Relaxed structures from a DFT study of these cases:
- Mo in place of one Pt atom in the top plane of the Pt(111) surface
- Mo in place of one Pt atom 2.3 Å below the Pt(111) surface
- Mo in place of one Pt atom 4.6 Å below the Pt(111) surface

They can include metastable forms, forms that only their symmetry keeps from distorting, and reference structures, such as a clean host or a free molecule. Many lattices were held, and may come from another functional. Learned potentials proposed many of the starting structures, and made any amorphous part.

A slab (1 Mo and 41 Pt atoms), relaxed in rev-vdW-DF2 with the first 14 atoms held:
42
Lattice="7.3901 0 0 -3.695 6.4 0 0 0 24.9" pbc="T T F"
Pt 4.223 0.61 5.5
Pt -0.528 1.524 5.5
Pt 2.111 2.438 5.5
Pt 4.751 3.352 5.5
Pt 0 4.267 5.5
Pt 2.639 5.181 5.5
Pt -2.112 6.095 5.5
Pt 5.807 0.305 7.781
Pt 1.056 1.219 7.781
Pt 3.695 2.133 7.781
Pt -1.056 3.048 7.781
Pt 1.584 3.962 7.781
Pt 4.223 4.876 7.781
Pt -0.528 5.79 7.781
Pt 7.383 0.003 10.049
Pt 2.639 0.906 10.05
Pt 0.534 2.746 10.05
Pt 5.28 1.832 10.061
Pt 3.169 3.653 10.061
Pt -1.588 4.571 10.061
Pt 1.056 5.485 10.057
Pt 4.221 0.605 12.334
Pt -0.529 1.514 12.332
Pt 2.104 2.441 12.332
Pt 4.75 3.35 12.336
Pt 0.002 4.266 12.334
Pt 2.636 5.181 12.333
Pt -2.105 6.096 12.332
Pt 5.804 0.293 14.645
Pt 1.054 1.215 14.619
Pt 3.696 2.136 14.608
Pt -1.064 3.043 14.608
Pt 1.575 3.964 14.646
Pt 4.226 4.867 14.608
Pt -0.522 5.79 14.645
Mo 1.054 5.482 16.724
Pt 2.695 0.92 16.916
Pt 5.301 1.781 16.919
Pt 0.488 2.783 16.917
Pt 3.114 3.653 16.92
Pt -1.559 4.611 16.92
Pt 3.674 6.341 16.916

A slab (1 Mo and 41 Pt atoms), relaxed in rev-vdW-DF2 with the first 14 atoms held:
42
Lattice="7.3901 0 0 -3.695 6.4 0 0 0 24.9" pbc="T T F"
Pt 4.223 0.61 5.5
Pt -0.528 1.524 5.5
Pt 2.111 2.438 5.5
Pt 4.751 3.352 5.5
Pt 0 4.267 5.5
Pt 2.639 5.181 5.5
Pt -2.112 6.095 5.5
Pt 5.807 0.305 7.781
Pt 1.056 1.219 7.781
Pt 3.695 2.133 7.781
Pt -1.056 3.048 7.781
Pt 1.584 3.962 7.781
Pt 4.223 4.876 7.781
Pt -0.528 5.79 7.781
Pt 0.527 2.744 10.045
Pt 0.001 0 10.07
Pt 2.639 0.905 10.052
Pt 5.269 1.835 10.053
Pt 3.167 3.661 10.07
Pt -1.586 4.572 10.07
Pt 1.065 5.491 10.052
Pt 4.221 0.612 12.327
Pt -0.54 1.547 12.312
Pt 2.097 2.422 12.311
Pt 0.021 4.268 12.312
Pt 4.732 3.382 12.372
Pt 2.669 5.185 12.373
Pt -2.129 6.07 12.373
Pt 5.84 0.317 14.589
Pt 1.066 1.183 14.584
Pt 3.667 2.163 14.588
Pt -1.099 3.061 14.584
Pt 1.608 3.996 14.584
Pt -0.542 5.758 14.589
Mo 4.22 4.88 14.668
Pt 0.524 2.746 16.838
Pt 2.645 0.918 16.889
Pt 5.271 1.826 16.889
Pt 3.179 3.681 16.874
Pt -1.612 4.578 16.874
Pt 1.048 5.496 16.888
Pt 3.701 6.382 16.874

A slab (1 Mo and 41 Pt atoms), relaxed in rev-vdW-DF2 with the first 14 atoms held:
42
Lattice="7.3901 0 0 -3.695 6.4 0 0 0 24.9" pbc="T T F"
Pt 4.223 0.61 5.5
Pt -0.528 1.524 5.5
Pt 2.111 2.438 5.5
Pt 4.751 3.352 5.5
Pt 0 4.267 5.5
Pt 2.639 5.181 5.5
Pt -2.112 6.095 5.5
Pt 5.807 0.305 7.781
Pt 1.056 1.219 7.781
Pt 3.695 2.133 7.781
Pt -1.056 3.048 7.781
Pt 1.584 3.962 7.781
Pt 4.223 4.876 7.781
Pt -0.528 5.79 7.781
Pt 7.381 0.014 10.045
Pt 2.632 0.899 10.045
Pt 0.545 2.743 10.045
Pt 5.267 1.853 10.083
Pt 3.195 3.654 10.082
Pt -1.599 4.548 10.083
Pt 1.056 5.485 10.066
Pt 4.214 0.641 12.315
Pt -0.558 1.532 12.311
Pt 2.135 2.458 12.311
Mo 4.751 3.351 12.342
Pt -0.023 4.241 12.315
Pt 2.674 5.171 12.314
Pt -2.104 6.063 12.311
Pt 3.699 2.145 14.544
Pt -1.069 3.041 14.544
Pt 4.235 4.863 14.544
Pt 5.815 0.284 14.587
Pt 1.057 1.217 14.57
Pt 1.566 3.963 14.587
Pt -0.515 5.803 14.588
Pt 2.641 0.916 16.887
Pt 5.277 1.828 16.859
Pt 0.528 2.738 16.886
Pt 3.174 3.658 16.86
Pt -1.581 4.565 16.86
Pt 1.058 5.483 16.899
Pt -3.688 6.397 16.886
